Relaxed point defects in V2O5 (P4/n)

Each is one defect in a periodic cell, named by the atoms that it adds and removes. Nearby atoms may have rearranged, and its site needn't be the most stable one. Unless it was free, the lattice is the bulk crystal's, which may come from another functional.

One O vacancy (O59V24, net moment 1.7 μB), relaxed in r2SCAN:
83
Lattice="6.3282 -6.3282 4.4187 -6.3282 -6.3282 -4.4187 -6.3282 -12.6564 -17.6747" pbc="T T T"
O -9.294 -17.697 -18.898
O -7.86 -20.578 -18.408
O -7.851 -14.259 -18.428
V -7.887 -20.58 -16.828
V -7.864 -14.247 -16.847
O -6.102 -20.848 -16.365
O -7.62 -18.77 -16.399
O -8.137 -16.053 -16.409
O -6.082 -14.519 -16.402
V -4.733 -20.562 -15.394
V -7.882 -17.409 -15.417
V -4.739 -14.248 -15.391
O -4.432 -21.942 -14.437
O -4.979 -19.191 -14.397
O -2.952 -17.648 -14.413
O -6.527 -17.153 -14.396
O -4.478 -15.613 -14.396
O -5.024 -12.867 -14.434
O -7.911 -14.266 -14.049
V -4.727 -11.074 -13.978
V -4.751 -17.403 -13.94
V -7.917 -14.246 -12.468
O -4.74 -11.072 -12.392
O -4.741 -17.405 -12.339
O -7.638 -12.448 -12.066
O -3.365 -20.334 -12.039
O -1.304 -18.78 -12.015
O -1.866 -16.03 -11.992
O -6.095 -14.493 -12.042
O -3.382 -13.942 -12.031
V -4.742 -14.219 -11.067
V -7.87 -11.069 -11.089
V -1.552 -17.408 -11.02
O -0.145 -17.117 -10.086
O -4.467 -15.658 -10.114
O -6.543 -10.827 -10.057
O -4.49 -9.264 -10.054
O -2.854 -17.684 -9.996
O -5.013 -12.894 -10.047
O -2.944 -11.337 -10.038
O -1.586 -14.187 -9.612
V -4.735 -11.078 -9.636
O -4.749 -11.072 -8.057
V -1.589 -14.211 -8.031
O -1.804 -16.024 -7.646
O 0.243 -14.494 -7.623
O -3.398 -13.973 -7.626
O -1.308 -12.444 -7.557
O -1.827 -9.7 -7.593
O -6.13 -8.169 -7.639
O -3.4 -7.669 -7.642
V 1.6 -14.257 -6.652
V -4.76 -7.935 -6.654
V -1.602 -11.063 -6.588
O -2.977 -4.993 -5.766
O 1.335 -12.82 -5.691
O -5.006 -6.485 -5.74
O -2.997 -11.323 -5.629
O -0.288 -10.791 -5.568
O -4.518 -9.252 -5.622
V 1.586 -11.074 -5.384
O -1.628 -14.255 -5.203
O -1.642 -7.89 -5.2
V -1.61 -14.248 -3.621
V -1.613 -7.903 -3.619
O 1.583 -11.071 -3.511
O -1.38 -12.442 -3.205
O -1.894 -9.697 -3.2
O 0.201 -8.162 -3.224
O -1.322 -6.103 -3.196
O -1.876 -3.388 -3.181
O -3.39 -7.616 -3.127
V -1.648 -11.074 -2.222
V 1.555 -7.883 -2.23
V -1.593 -4.752 -2.202
V 1.576 -11.071 -1.839
O -0.203 -10.815 -1.342
O 1.817 -9.328 -1.315
O 1.295 -6.563 -1.204
O -0.23 -4.487 -1.217
V 1.561 -4.746 -0.776
O 1.559 -4.746 0.804
O 2.923 -7.652 1.256
